Relaxed point defects in CaY3CuAu3GaSi3 (P63/mmc)

Each is one defect in a periodic cell, named by the atoms that it adds and removes. Nearby atoms may have rearranged, and its site needn't be the most stable one. Unless it was free, the lattice is the bulk crystal's, which may come from another functional.

One Cu vacancy (Au18Ca6Cu5Ga6Si18Y18), relaxed in r2SCAN:
71
Lattice="8.5118 0 -7.8532 -4.2559 7.3714 -7.8532 4.2559 7.3714 7.8532" pbc="T T T"
Ca 4.265 7.366 -11.787
Si 4.264 4.77 -9.812
Au 2.205 6.187 -9.816
Au 6.313 6.189 -9.799
Si 2.008 8.679 -9.821
Si 6.513 8.675 -9.816
Au 4.26 9.744 -9.834
Y 0.001 7.38 -7.858
Y 6.42 3.706 -7.821
Y 8.511 7.33 -7.821
Ca 4.255 7.382 -7.846
Y 2.133 11.061 -7.847
Y 6.378 11.06 -7.847
Ca 8.503 14.737 -7.846
Au 6.459 1.177 -5.885
Ga 4.261 2.46 -5.89
Si 8.512 2.608 -5.89
Cu 0 4.914 -5.927
Au 4.249 5.005 -5.895
Si -2.007 6.068 -5.897
Si 2.003 6.076 -5.897
Si 6.514 6.067 -5.89
Au -2.203 8.549 -5.895
Au 2.191 8.563 -5.89
Au 6.302 8.561 -5.885
Ga -0.005 9.831 -5.89
Ga 8.512 9.823 -5.89
Si 4.252 9.971 -5.882
Cu 4.256 12.286 -5.853
Au 8.512 12.359 -5.89
Si 6.263 13.44 -5.882
Y 6.419 3.707 -3.959
Y 10.604 3.706 -3.959
Y 8.512 7.33 -3.959
Y 4.255 0.008 -3.921
Y -2.122 3.689 -3.933
Y 2.122 3.689 -3.933
Y 0 7.365 -3.933
Ca 4.246 7.367 -3.934
Y 2.121 11.052 -3.921
Y 6.392 11.054 -3.921
Si 2.248 1.308 -1.959
Cu 4.256 2.459 -1.963
Si 4.256 4.765 -1.963
Ga 0 4.914 -1.952
Ga 8.512 4.914 -1.975
Au 6.309 6.181 -1.981
Au 10.711 6.189 -1.981
Si 1.999 8.665 -1.959
Si 6.513 8.665 -1.967
Si 10.51 8.675 -1.963
Au 4.256 9.739 -1.963
Cu -0.002 9.827 -1.963
Cu 8.514 9.827 -1.963
Si -0.008 12.142 -1.967
Ga 4.256 12.286 -1.963
Au 2.051 13.559 -1.963
Au -0.004 2.373 -1.946
Au 2.203 6.181 -1.946
Y 2.093 3.707 0.032
Ca 4.266 7.367 0.007
Y 8.512 7.365 0.007
Y 2.12 11.054 -0.005
Y 6.391 11.052 -0.005
Au 4.263 5.005 1.968
Si 1.997 6.067 1.963
Si 6.509 6.076 1.971
Au 2.21 8.561 1.958
Au 6.32 8.563 1.963
Si 4.26 9.971 1.956
Ca 4.257 7.382 3.92
